Relaxed point defects in CuInMo3O8 (P63mc)

Each is one defect in a periodic cell, named by the atoms that it adds and removes. Nearby atoms may have rearranged, and its site needn't be the most stable one. Unless it was free, the lattice is the bulk crystal's, which may come from another functional.

Cu in place of one O atom (Cu7In6Mo18O47, charge +1), loosely relaxed in r2SCAN:
78
Lattice="8.6452 4.9913 0 0 9.9826 0 0 0 10.375" pbc="T T T"
In 2.807 1.621 0.116
In 5.832 6.614 0.116
In 0 6.74 0.117
O 2.857 3.33 1.375
O 1.457 5.843 1.372
O 4.331 5.802 1.379
O 5.786 8.322 1.377
O 4.314 10.791 1.371
O 7.19 10.834 1.376
O 1.391 0.803 1.471
O -0.001 3.344 1.506
O 5.749 3.319 1.506
O 7.249 5.797 1.47
O 2.892 8.312 1.513
O 8.644 13.368 1.472
Mo 1.606 4.276 2.547
Mo 4.506 9.237 2.549
Mo 5.745 11.445 2.548
Mo 4.14 4.242 2.553
Mo 2.899 6.453 2.55
Mo 7.04 9.268 2.553
Mo 7.345 4.244 2.661
Mo 8.643 6.488 2.661
Mo 1.297 9.233 2.666
O 4.388 2.533 3.697
O 1.343 2.59 3.738
O 0 4.915 3.697
O 5.727 4.859 3.741
O 1.572 7.525 3.741
O 4.256 7.525 3.697
O 7.301 7.584 3.74
O 2.915 9.85 3.74
O 7.075 12.514 3.738
O 2.879 4.991 3.962
O 5.761 9.985 3.961
Cu 5.786 6.645 4.748
Cu 0.002 6.677 4.751
Cu 2.864 11.625 4.752
Cu 8.634 5.003 4.861
In 0.005 3.421 5.293
In 2.967 8.27 5.295
In 5.685 13.259 5.294
O 0.004 1.592 6.427
O 1.39 9.179 6.437
O 7.266 14.172 6.432
O 1.458 4.17 6.615
O 4.308 4.163 6.611
O 2.888 6.633 6.611
O 4.344 9.156 6.613
O 7.193 9.16 6.611
O 5.762 11.625 6.614
O 0.002 6.638 6.725
O 5.753 6.661 6.722
O 2.897 11.653 6.725
Mo 7.372 5.726 7.737
Mo 0.003 8.507 7.737
Mo 1.277 10.717 7.736
Mo 2.887 3.522 7.792
Mo 1.612 5.723 7.793
Mo 4.155 5.724 7.79
Mo 5.766 8.512 7.79
Mo 4.495 10.716 7.794
Mo 7.037 10.712 7.792
O 1.499 2.423 8.882
O 5.799 5.077 8.887
O 4.45 7.413 8.945
O 7.147 7.413 8.886
O 1.352 7.469 8.884
O 2.851 10.068 8.884
O 7.296 12.463 8.882
O 0.001 5.137 8.953
O 4.197 12.404 8.954
O 0.002 9.981 9.137
O 2.886 4.991 9.206
O 5.766 9.979 9.206
Cu 0.003 3.334 9.932
Cu 2.885 8.316 9.935
Cu 5.759 13.303 9.931

Cu in place of one O atom (Cu7In6Mo18O47, charge -1), loosely relaxed in r2SCAN:
78
Lattice="8.6452 4.9913 0 0 9.9826 0 0 0 10.375" pbc="T T T"
In 2.826 1.634 0.1
In 5.816 6.624 0.099
In 8.642 11.708 0.1
O 2.862 3.327 1.392
O 1.454 5.838 1.384
O 4.333 5.804 1.392
O 5.785 8.319 1.39
O 4.316 10.795 1.383
O 7.195 10.832 1.392
O 1.401 0.809 1.455
O 5.733 3.31 1.52
O 0 3.362 1.521
O 7.242 5.801 1.452
O 2.914 8.3 1.521
O -0.001 8.363 1.455
Mo 4.141 4.244 2.57
Mo 7.359 4.25 2.648
Mo 1.607 4.275 2.565
Mo 2.898 6.452 2.564
Mo 8.644 6.475 2.648
Mo 1.286 9.239 2.648
Mo 4.507 9.238 2.563
Mo 7.04 9.265 2.569
Mo 5.746 11.445 2.565
O 1.349 2.584 3.733
O 0.001 4.901 3.72
O 5.731 4.868 3.735
O 1.565 7.522 3.733
O 4.246 7.531 3.718
O 7.294 7.576 3.734
O 2.914 9.858 3.732
O 4.401 12.522 3.72
O 7.083 12.512 3.734
O 2.879 4.992 3.982
O 5.762 9.983 3.982
Cu 8.643 4.991 4.792
Cu 5.778 6.648 4.771
Cu 0.002 6.671 4.768
Cu 2.867 11.63 4.767
In 0.003 3.379 5.319
In 2.932 8.29 5.318
In 5.72 13.281 5.319
O 0.001 1.512 6.285
O 1.314 9.224 6.283
O 7.335 14.216 6.287
O 1.456 4.173 6.609
O 4.305 4.162 6.607
O 2.889 6.633 6.608
O 4.344 9.155 6.609
O 7.192 9.164 6.606
O 5.759 11.626 6.609
O 0.001 6.638 6.734
O 5.75 6.662 6.735
O 2.896 11.654 6.734
Mo 7.404 5.708 7.73
Mo 0.003 8.546 7.727
Mo 1.246 10.699 7.726
Mo 2.876 3.519 7.8
Mo 1.613 5.732 7.801
Mo 4.161 5.719 7.8
Mo 5.773 8.511 7.801
Mo 4.487 10.711 7.801
Mo 7.035 10.723 7.799
O 1.532 2.447 8.918
O 0.002 5.101 8.929
O 5.762 5.091 8.917
O 1.351 7.431 8.923
O 4.422 7.43 8.932
O 7.116 7.437 8.918
O 2.885 10.088 8.923
O 4.227 12.421 8.929
O 7.291 12.423 8.917
O 2.884 4.989 9.215
O 0.003 9.981 9.154
O 5.766 9.982 9.215
Cu 0.002 3.326 9.942
Cu 2.878 8.321 9.939
Cu 5.764 13.307 9.941

Cu in place of one Mo atom (Cu7In6Mo17O48, charge -3), loosely relaxed in r2SCAN:
78
Lattice="8.6452 4.9913 0 0 9.9826 0 0 0 10.375" pbc="T T T"
In 2.826 1.696 0.116
In 5.783 6.717 0.142
In 8.6 11.595 0.143
O 2.902 3.357 1.402
O 1.452 5.812 1.411
O 4.307 5.819 1.37
O 7.218 5.819 1.412
O 5.64 8.385 1.388
O 1.427 10.78 1.402
O 4.268 10.848 1.363
O 7.086 10.891 1.395
O 8.642 13.324 1.37
O 0.149 3.239 1.547
O 5.757 3.325 1.546
O 2.881 8.328 1.547
Mo 0 1.464 2.623
Mo 1.608 4.257 2.62
Mo 4.169 4.279 2.579
Mo 2.903 6.462 2.591
Mo 1.258 9.223 2.58
Mo 4.507 9.286 2.56
Mo 5.74 11.417 2.557
Mo 7.385 14.22 2.592
Cu 7.089 9.173 2.663
O 1.418 2.508 3.724
O 4.42 2.559 3.713
O 5.772 4.889 3.732
O 1.532 7.529 3.731
O 2.874 9.865 3.716
O 0.177 4.877 3.812
O 7.393 7.381 3.821
O 4.231 7.542 3.753
O 7.109 12.53 3.752
O 2.927 5.008 4.007
O 0.009 9.932 4.011
O 5.709 10.018 3.957
Cu 0.002 6.617 4.76
Cu 5.792 6.668 4.767
Cu 2.891 11.641 4.775
In 5.762 3.326 5.284
In 2.882 8.317 5.285
In 8.64 8.325 5.265
O 1.449 4.165 6.592
O 4.309 4.175 6.575
O 7.201 4.17 6.596
O 8.644 6.646 6.592
O 2.869 6.651 6.595
O 1.419 9.153 6.575
O 4.342 9.175 6.554
O 7.179 9.163 6.564
O 5.752 11.619 6.556
O 2.881 1.663 6.735
O 8.639 11.65 6.747
O 5.756 6.656 6.75
Mo 2.883 3.533 7.778
Mo 1.607 5.722 7.792
Mo 4.147 5.727 7.793
Mo 7.374 5.729 7.791
Mo 5.756 8.529 7.779
Mo 1.263 10.71 7.776
Mo 4.491 10.717 7.782
Mo 7.018 10.714 7.778
Mo 8.64 13.509 7.793
O 1.523 2.447 8.916
O 4.223 2.45 8.919
O 4.403 7.444 8.921
O 7.118 7.447 8.925
O 2.871 10.09 8.915
O 8.635 10.076 8.926
O 7.284 12.429 8.923
O 5.764 5.121 8.957
O 1.328 7.423 8.954
O 0.003 0.005 9.202
O 2.878 4.986 9.204
O 5.754 9.987 9.196
Cu 5.753 3.327 9.963
Cu 2.875 8.327 9.965
Cu 8.623 8.328 10.021

Cu in place of one Mo atom (Cu7In6Mo17O48, charge -1), loosely relaxed in r2SCAN:
78
Lattice="8.6452 4.9913 0 0 9.9826 0 0 0 10.375" pbc="T T T"
In 2.819 1.696 0.124
In 5.781 6.681 0.13
In 8.636 11.619 0.127
O 2.889 3.357 1.404
O 1.438 5.811 1.414
O 4.298 5.817 1.375
O 7.213 5.83 1.414
O 5.6 8.344 1.404
O 1.42 10.793 1.411
O 4.266 10.844 1.429
O 7.093 10.956 1.392
O 8.639 13.333 1.373
O 5.746 3.33 1.526
O 2.871 8.329 1.528
O 0.095 3.268 1.572
Mo 4.495 9.23 2.523
Mo 5.781 11.454 2.518
Mo 1.597 4.259 2.616
Mo 4.155 4.279 2.574
Mo 2.886 6.453 2.587
Mo 8.631 6.467 2.621
Mo 1.25 9.233 2.574
Mo 7.379 14.237 2.587
Cu 7.046 9.229 2.905
O 1.42 2.509 3.72
O 5.767 4.882 3.73
O 1.538 7.538 3.732
O 4.24 7.543 3.729
O 2.887 9.841 3.693
O 4.445 12.544 3.691
O 7.109 12.52 3.727
O 0.162 4.874 3.825
O 7.388 7.39 3.842
O 5.624 10.065 3.934
O 2.916 5.004 4.007
O 0.004 9.939 4.009
Cu 8.634 11.618 4.745
Cu 2.882 1.663 4.756
Cu 5.775 6.664 4.756
In 0.031 3.311 5.279
In 2.885 8.316 5.277
In 5.763 13.308 5.275
O 0.011 1.647 6.605
O 1.462 4.158 6.604
O 4.32 4.164 6.597
O 2.886 6.641 6.595
O 1.435 9.149 6.594
O 4.335 9.156 6.591
O 7.196 9.156 6.584
O 5.765 11.633 6.589
O 7.216 14.145 6.595
O 0.003 6.655 6.734
O 5.765 6.652 6.739
O 2.893 11.639 6.722
Mo 2.888 3.521 7.779
Mo 1.614 5.722 7.78
Mo 4.156 5.725 7.782
Mo 7.379 5.723 7.782
Mo 0.001 8.512 7.78
Mo 5.769 8.515 7.773
Mo 1.275 10.709 7.777
Mo 4.494 10.715 7.778
Mo 7.037 10.712 7.772
O 1.525 2.445 8.908
O 5.77 5.109 8.93
O 1.343 7.422 8.927
O 4.418 7.434 8.918
O 7.117 7.442 8.921
O 2.885 10.096 8.922
O 8.64 10.08 8.92
O 4.224 12.418 8.923
O 7.299 12.421 8.917
O 2.884 4.988 9.192
O 0.005 9.979 9.192
O 5.768 9.98 9.186
Cu 2.885 8.328 9.941
Cu 5.757 13.303 9.939
Cu 8.587 8.353 10.046

Cu in place of one Mo atom (Cu7In6Mo17O48, charge -2, atomic moments summing to 0.9 μB), loosely relaxed in r2SCAN:
78
Lattice="8.6452 4.9913 0 0 9.9826 0 0 0 10.375" pbc="T T T"
In 2.827 1.694 0.127
In 5.783 6.71 0.151
In 8.607 11.601 0.151
O 2.9 3.359 1.402
O 1.452 5.812 1.411
O 4.305 5.817 1.374
O 7.219 5.818 1.413
O 5.637 8.377 1.393
O 1.423 10.781 1.403
O 4.274 10.844 1.37
O 7.089 10.9 1.397
O 8.642 13.327 1.375
O 0.141 3.244 1.549
O 5.754 3.326 1.541
O 2.879 8.327 1.543
Mo 1.608 4.259 2.619
Mo 4.165 4.279 2.578
Mo 2.899 6.458 2.592
Mo 8.643 6.458 2.622
Mo 1.258 9.226 2.579
Mo 4.506 9.274 2.555
Mo 5.749 11.422 2.55
Mo 7.383 14.224 2.592
Cu 7.077 9.185 2.688
O 1.417 2.509 3.722
O 4.425 2.56 3.708
O 5.768 4.888 3.733
O 1.532 7.531 3.732
O 4.231 7.539 3.748
O 2.875 9.86 3.712
O 7.11 12.53 3.747
O 0.174 4.875 3.813
O 7.393 7.383 3.823
O 2.924 5.006 4.011
O 0.009 9.934 4.012
O 5.692 10.027 3.957
Cu 5.791 6.669 4.756
Cu 2.891 11.641 4.764
Cu 8.643 11.608 4.75
In 0.001 3.33 5.258
In 5.762 3.328 5.274
In 2.881 8.316 5.274
O 0 1.657 6.603
O 1.447 4.163 6.604
O 4.314 4.171 6.591
O 7.205 4.167 6.604
O 2.874 6.651 6.604
O 1.425 9.151 6.591
O 4.33 9.164 6.583
O 7.188 9.159 6.586
O 5.755 11.634 6.583
O 2.882 1.663 6.728
O 5.756 6.656 6.742
O 8.641 11.651 6.74
Mo 2.883 3.527 7.775
Mo 1.604 5.726 7.786
Mo 4.151 5.729 7.788
Mo 7.37 5.73 7.786
Mo 5.759 8.52 7.775
Mo 1.268 10.713 7.773
Mo 4.486 10.72 7.779
Mo 7.028 10.717 7.773
Mo 8.641 13.504 7.787
O 1.525 2.446 8.908
O 4.222 2.445 8.918
O 5.763 5.12 8.944
O 1.329 7.424 8.943
O 4.409 7.442 8.921
O 7.115 7.448 8.924
O 2.875 10.093 8.917
O 8.634 10.08 8.924
O 7.288 12.426 8.922
O 0.001 0.006 9.193
O 2.877 4.987 9.195
O 5.758 9.986 9.184
Cu 5.754 3.327 9.958
Cu 2.877 8.326 9.96
Cu 8.618 8.332 10.021

Cu in place of one In atom (Cu7In5Mo18O48, charge -2), loosely relaxed in r2SCAN:
78
Lattice="8.6452 4.9913 0 0 9.9826 0 0 0 10.375" pbc="T T T"
In 2.867 1.673 0.112
In 0.001 6.639 0.112
In 5.777 6.665 0.112
O 1.42 0.823 1.409
O 2.881 3.353 1.406
O 1.463 5.809 1.403
O 4.314 5.817 1.4
O 7.229 5.813 1.402
O 0.003 8.332 1.399
O 5.769 8.343 1.409
O 4.335 10.808 1.396
O 7.187 10.799 1.407
O 2.884 8.321 1.545
O 5.766 13.31 1.544
O 0.001 3.328 1.564
Mo 1.587 4.244 2.638
Mo 4.15 4.261 2.592
Mo 7.383 4.262 2.588
Mo 2.883 6.453 2.588
Mo 8.644 6.487 2.64
Mo 7.063 9.235 2.644
Mo 1.266 9.253 2.591
Mo 4.501 9.253 2.587
Mo 5.765 11.443 2.588
O 1.362 2.545 3.684
O 4.414 2.554 3.738
O 0.001 4.9 3.687
O 5.771 4.885 3.738
O 1.537 7.536 3.739
O 4.236 7.545 3.737
O 7.289 7.533 3.69
O 2.878 9.875 3.738
O 7.112 12.526 3.737
O 2.895 4.999 4.016
O 0 9.969 4.018
O 5.752 9.991 4.017
Cu 2.789 1.718 4.75
Cu 0.004 6.549 4.756
Cu 5.857 6.706 4.753
In 2.886 8.318 5.29
In 5.767 13.308 5.29
Cu 0 3.327 5.556
O 0.002 1.636 6.562
O 1.464 4.173 6.563
O 4.318 4.171 6.584
O 2.89 6.642 6.586
O 1.43 9.149 6.584
O 4.332 9.163 6.585
O 7.181 9.165 6.561
O 5.758 11.633 6.586
O 7.22 14.142 6.586
O 0 6.66 6.72
O 5.761 6.653 6.719
O 2.886 11.643 6.717
Mo 1.257 0.743 7.754
Mo 2.866 3.53 7.754
Mo 1.609 5.707 7.758
Mo 4.157 5.725 7.776
Mo 7.39 5.735 7.757
Mo 0.002 8.515 7.778
Mo 5.781 8.523 7.756
Mo 4.491 10.717 7.777
Mo 7.037 10.698 7.756
O 1.531 2.444 8.917
O 0.001 5.094 8.917
O 5.758 5.104 8.92
O 1.342 7.437 8.919
O 4.416 7.426 8.919
O 7.116 7.435 8.916
O 2.89 10.094 8.918
O 4.231 12.416 8.917
O 7.306 12.429 8.919
O 0.003 0.013 9.182
O 2.874 4.984 9.179
O 5.775 9.976 9.181
Cu 0.001 3.327 9.984
Cu 2.884 8.32 9.958
Cu 5.764 13.307 9.957

Mo in place of one O atom (Cu6In6Mo19O47, charge +2), loosely relaxed in r2SCAN:
78
Lattice="8.6452 4.9913 0 0 9.9826 0 0 0 10.375" pbc="T T T"
In 2.809 1.625 0.124
In 5.834 6.614 0.125
In 8.643 11.728 0.125
O 2.825 3.334 1.375
O 4.345 5.772 1.376
O 1.474 5.869 1.37
O 5.819 8.325 1.376
O 4.299 10.763 1.37
O 7.171 10.86 1.375
O 1.426 0.824 1.521
O 5.694 3.291 1.512
O 7.22 5.815 1.522
O 0 8.337 1.52
O 2.951 8.279 1.515
O 8.641 8.396 1.512
Mo 1.596 4.31 2.549
Mo 2.931 6.445 2.549
Mo 4.53 9.214 2.549
Mo 5.71 11.436 2.549
Mo 4.115 4.22 2.553
Mo 7.047 9.3 2.553
Mo 0.001 1.513 2.661
Mo 7.334 4.234 2.66
Mo 1.312 9.225 2.66
O 4.34 2.506 3.709
O 1.342 2.643 3.744
O 5.686 4.828 3.746
O 0 4.972 3.708
O 1.62 7.503 3.747
O 4.307 7.496 3.704
O 7.308 7.636 3.746
O 2.959 9.819 3.748
O 7.028 12.491 3.743
O 2.878 4.993 3.965
O 5.76 9.985 3.966
Cu 2.71 1.568 4.715
Cu 5.929 6.559 4.718
Cu 8.643 11.842 4.716
Mo 0.002 9.981 4.78
In 0.004 3.497 5.279
In 3.032 8.233 5.279
In 5.619 13.222 5.279
O 0.005 1.566 6.321
O 1.354 9.2 6.321
O 7.292 14.186 6.322
O 1.458 4.174 6.626
O 4.311 4.164 6.627
O 2.891 6.637 6.628
O 4.343 9.152 6.628
O 7.195 9.16 6.627
O 5.76 11.626 6.627
O 0.003 6.638 6.719
O 5.751 6.663 6.716
O 2.898 11.653 6.719
Mo 1.284 0.741 7.726
Mo 7.364 5.731 7.727
Mo 0 8.499 7.727
Mo 2.888 3.525 7.796
Mo 1.613 5.723 7.798
Mo 4.155 5.725 7.798
Mo 5.765 8.513 7.798
Mo 4.496 10.715 7.798
Mo 7.036 10.711 7.796
O 1.476 2.413 8.862
O 5.82 5.066 8.874
O 7.168 7.402 8.873
O 1.352 7.496 8.866
O 2.83 10.055 8.866
O 7.294 12.489 8.864
O 0.001 5.155 8.967
O 4.465 7.405 8.963
O 4.181 12.396 8.969
O 0.001 9.982 9.118
O 2.884 4.991 9.212
O 5.766 9.981 9.213
Cu 0.012 3.302 9.942
Cu 2.85 8.337 9.945
Cu 5.791 13.312 9.942

Mo in place of one O atom (Cu6In6Mo19O47, charge +4), loosely relaxed in r2SCAN:
78
Lattice="8.6452 4.9913 0 0 9.9826 0 0 0 10.375" pbc="T T T"
In 5.735 6.566 0.127
In 2.906 11.561 0.124
Mo 8.639 10.214 0.428
O 2.897 3.28 1.394
O 1.439 5.84 1.431
O 4.269 5.797 1.415
O 7.222 5.751 1.449
O 5.748 8.278 1.387
O 1.421 10.739 1.447
O 4.374 10.793 1.411
O 7.199 10.845 1.42
O 5.785 3.344 1.591
O 2.859 8.332 1.587
O 8.638 13.279 1.833
Mo 0.006 1.507 2.65
Mo 1.552 4.08 2.586
Mo 4.113 4.251 2.569
Mo 2.875 6.49 2.629
Mo 7.096 9.072 2.586
Mo 4.53 9.246 2.56
Mo 5.767 11.488 2.624
Mo 7.326 4.35 2.774
Mo 1.317 9.335 2.77
O 0.001 4.837 3.664
O 4.253 7.491 3.679
O 4.392 12.479 3.688
O 1.37 2.538 3.802
O 5.662 4.88 3.799
O 1.576 7.532 3.806
O 7.268 7.529 3.789
O 2.981 9.865 3.79
O 7.068 12.531 3.807
O 5.858 9.971 3.947
O 2.789 4.978 3.957
O 8.644 5.12 4.134
Cu 0.004 6.595 4.658
Cu 5.705 6.673 4.82
Cu 2.964 11.639 4.821
In 5.672 3.291 5.336
In 2.978 8.282 5.335
In 8.643 8.324 5.354
O 7.195 4.266 6.431
O 1.449 9.255 6.427
O 2.941 6.554 6.525
O 5.71 11.551 6.538
O 1.465 4.13 6.629
O 7.185 9.124 6.638
O 8.64 11.602 6.609
O -0.001 1.688 6.665
O 4.288 4.113 6.669
O 4.362 9.107 6.669
O 5.769 6.651 6.776
O 2.874 11.638 6.773
Mo 8.644 13.515 7.499
Mo 1.644 5.742 7.714
Mo 7.003 10.734 7.723
Mo 2.859 3.506 7.838
Mo 4.15 5.709 7.812
Mo 7.356 5.699 7.764
Mo 5.785 8.498 7.843
Mo 1.288 10.688 7.758
Mo 4.495 10.701 7.82
O 1.423 7.507 8.637
O 7.239 12.496 8.663
O 0.005 5.127 8.939
O 5.782 5.051 8.914
O 2.861 10.043 8.913
O 1.508 2.382 9.011
O 4.412 7.409 8.956
O 7.138 7.37 9.017
O 4.235 12.401 8.959
O 0.002 9.824 9.12
O 2.842 5.029 9.208
O 5.802 10.019 9.217
Cu 2.808 8.253 9.998
Cu 5.84 13.252 9.998
In 0.029 7.906 10.247
Cu 0.002 2.777 10.372

Mo in place of one O atom (Cu6In6Mo19O47, charge -2), loosely relaxed in r2SCAN:
78
Lattice="8.6452 4.9913 0 0 9.9826 0 0 0 10.375" pbc="T T T"
In 0.01 6.643 0.2
In 5.78 6.659 0.195
O 4.317 10.809 1.184
O 1.473 0.866 1.277
O 2.89 3.258 1.312
O 5.746 8.381 1.349
O 7.139 10.803 1.345
O 1.462 5.732 1.419
O 4.286 5.769 1.395
O 7.288 5.855 1.416
O 0.038 8.378 1.391
O 0.003 3.333 1.595
O 5.774 3.359 1.573
O 2.868 8.29 1.573
Mo 4.145 4.234 2.636
Mo 7.435 4.304 2.594
Mo 2.867 6.398 2.607
Mo 1.317 9.286 2.635
Mo 4.461 9.278 2.585
Mo 7.009 9.269 2.607
Mo 5.719 11.457 2.577
Mo 2.938 11.563 2.645
Mo 0.086 1.549 2.7
Mo 1.589 4.14 2.706
O 4.224 7.503 3.727
O 7.21 7.565 3.724
O 8.578 9.947 3.72
O 7.128 12.561 3.722
O 5.764 4.896 3.76
O 1.528 7.523 3.761
O 2.902 9.849 3.903
O 4.423 12.524 3.868
O 5.726 10.005 4.001
O 2.891 4.989 4.065
O 0.015 9.976 4.057
Cu 5.755 6.668 4.802
Cu 8.61 11.657 4.798
Cu 2.155 2.09 4.892
In 0.004 3.331 5.211
In 2.887 8.239 5.295
In 5.823 13.337 5.286
O 1.422 4.233 6.623
O 4.32 4.199 6.575
O 8.572 6.636 6.62
O 1.404 9.13 6.577
O 4.365 9.117 6.557
O 7.227 9.139 6.595
O 5.81 11.623 6.552
O 7.205 14.132 6.649
O 2.844 1.686 6.668
O 2.891 6.654 6.655
O 5.767 6.637 6.773
O 0.018 6.66 6.772
Mo 1.241 0.717 7.729
Mo 2.882 3.556 7.731
Mo 4.517 10.701 7.691
Mo 1.618 5.735 7.83
Mo 4.165 5.718 7.819
Mo 7.369 5.712 7.825
Mo 0.008 8.507 7.816
Mo 5.779 8.509 7.779
Mo 7.046 10.707 7.778
O 1.496 2.464 8.832
O 2.891 10.055 8.809
O 4.266 12.434 8.808
O 0 5.1 8.946
O 4.425 7.439 8.939
O 7.113 7.433 8.943
O 7.295 12.413 8.937
O 5.758 5.097 8.974
O 1.346 7.44 8.973
O 2.893 4.957 9.21
O 0.032 9.99 9.205
O 5.738 9.998 9.153
Cu 0 3.328 10.005
Cu 2.909 8.336 9.996
Cu 5.767 13.276 9.999
In 2.869 1.674 10.239

Mo in place of one O atom (Cu6In6Mo19O47, charge +1, atomic moments summing to 0.9 μB), loosely relaxed in r2SCAN:
78
Lattice="8.6452 4.9913 0 0 9.9826 0 0 0 10.375" pbc="T T T"
In 2.803 1.621 0.117
In 5.842 6.609 0.119
In 8.642 11.736 0.117
O 2.83 3.332 1.372
O 4.345 5.775 1.372
O 1.471 5.865 1.365
O 5.816 8.323 1.371
O 4.301 10.767 1.365
O 7.175 10.858 1.372
O 5.7 3.294 1.518
O 7.218 5.815 1.533
O 0.001 8.332 1.535
O 2.944 8.283 1.519
O 8.642 8.39 1.518
O 1.431 10.807 1.535
Mo 4.119 4.223 2.55
Mo 1.597 4.306 2.545
Mo 2.927 6.446 2.545
Mo 4.526 9.216 2.544
Mo 7.047 9.295 2.55
Mo 5.715 11.438 2.546
Mo 0.001 1.508 2.674
Mo 1.308 9.228 2.678
Mo 7.34 14.219 2.675
O 4.337 2.504 3.701
O 1.343 2.651 3.749
O 5.68 4.827 3.749
O -0.001 4.975 3.7
O 4.311 7.494 3.696
O 7.305 7.642 3.749
O 7.022 12.485 3.748
O 1.627 7.496 3.751
O 2.968 9.817 3.752
O 2.879 4.993 3.961
O 5.76 9.983 3.961
Cu 2.711 1.567 4.72
Cu 5.928 6.56 4.723
Cu 8.644 11.841 4.721
Mo 0.001 0.001 4.819
In 0.003 3.514 5.281
In 3.047 8.224 5.281
In 5.605 13.216 5.281
O 0.001 1.584 6.269
O 1.37 9.191 6.265
O 7.275 14.181 6.269
O 1.459 4.18 6.628
O 4.3 4.162 6.627
O 2.895 6.631 6.63
O 4.349 9.152 6.631
O 7.191 9.169 6.627
O 5.755 11.621 6.628
O 0.003 6.638 6.717
O 5.749 6.664 6.717
O 2.898 11.653 6.717
Mo 7.372 5.726 7.712
Mo 0.002 8.51 7.709
Mo 1.276 10.717 7.708
Mo 2.881 3.52 7.805
Mo 1.612 5.728 7.806
Mo 4.159 5.721 7.806
Mo 5.77 8.511 7.807
Mo 4.491 10.714 7.806
Mo 7.037 10.719 7.805
O 1.49 2.415 8.877
O 5.811 5.073 8.883
O 7.157 7.404 8.884
O 1.345 7.484 8.881
O 2.836 10.067 8.881
O 7.299 12.477 8.877
O 0.002 5.142 8.96
O 4.455 7.41 8.96
O 4.193 12.401 8.96
O 0.002 9.982 9.101
O 2.883 4.989 9.221
O 5.766 9.983 9.221
Cu 0.011 3.292 9.946
Cu 2.847 8.339 9.944
Cu 5.798 13.317 9.947

Mo in place of one O atom (Cu6In6Mo19O47, charge +3, atomic moments summing to 0.9 μB), loosely relaxed in r2SCAN:
78
Lattice="8.6452 4.9913 0 0 9.9826 0 0 0 10.375" pbc="T T T"
Cu 0.001 2.782 0.006
In 5.734 6.569 0.13
In 2.903 11.562 0.128
Mo 0.007 5.223 0.453
O 2.908 3.276 1.4
O 7.223 5.746 1.441
O 1.471 5.844 1.413
O 4.282 5.789 1.426
O 5.735 8.271 1.398
O 1.419 10.734 1.44
O 4.364 10.785 1.417
O 7.172 10.839 1.387
O 2.859 8.329 1.592
O 5.786 13.322 1.591
O 8.639 13.278 1.83
Mo 0.002 1.504 2.64
Mo 1.558 4.087 2.589
Mo 4.119 4.241 2.577
Mo 2.875 6.48 2.631
Mo 7.085 9.088 2.582
Mo 4.526 9.241 2.573
Mo 5.772 11.474 2.619
Mo 7.327 4.345 2.77
Mo 1.313 9.333 2.77
O 0 4.825 3.681
O 4.255 7.497 3.694
O 4.396 12.484 3.704
O 1.37 2.53 3.79
O 5.67 4.884 3.801
O 1.581 7.541 3.817
O 7.271 7.525 3.779
O 2.972 9.873 3.793
O 7.065 12.534 3.811
O 2.794 4.969 3.966
O 5.855 9.963 3.961
O 8.642 5.122 4.133
Cu 0.001 6.591 4.644
Cu 5.709 6.67 4.823
Cu 2.954 11.639 4.826
In 5.672 3.286 5.334
In 2.978 8.281 5.336
In 8.642 8.32 5.344
O 7.195 4.273 6.426
O 1.449 9.264 6.422
O 2.938 6.551 6.525
O 5.713 11.547 6.535
O 1.466 4.125 6.624
O 7.181 9.118 6.631
O 8.642 11.608 6.604
O 4.292 4.115 6.672
O 8.644 6.681 6.665
O 4.358 9.111 6.673
O 5.768 6.655 6.779
O 2.878 11.641 6.778
Mo 8.644 13.52 7.499
Mo 1.627 5.738 7.717
Mo 7.018 10.73 7.726
Mo 2.859 3.507 7.839
Mo 4.144 5.712 7.813
Mo 7.355 5.7 7.766
Mo 5.786 8.502 7.843
Mo 1.289 10.691 7.76
Mo 4.503 10.705 7.821
O 1.433 7.521 8.618
O 7.226 12.511 8.64
O 5.78 5.054 8.915
O 0.003 5.165 8.91
O 2.863 10.046 8.915
O 1.507 2.38 9.01
O 4.412 7.411 8.96
O 7.137 7.369 9.016
O 4.233 12.401 8.964
O 0.003 9.822 9.12
O 2.834 5.03 9.21
O 5.81 10.019 9.218
Cu 2.802 8.26 10.002
Cu 5.846 13.256 9.999
In 0.026 7.874 10.241
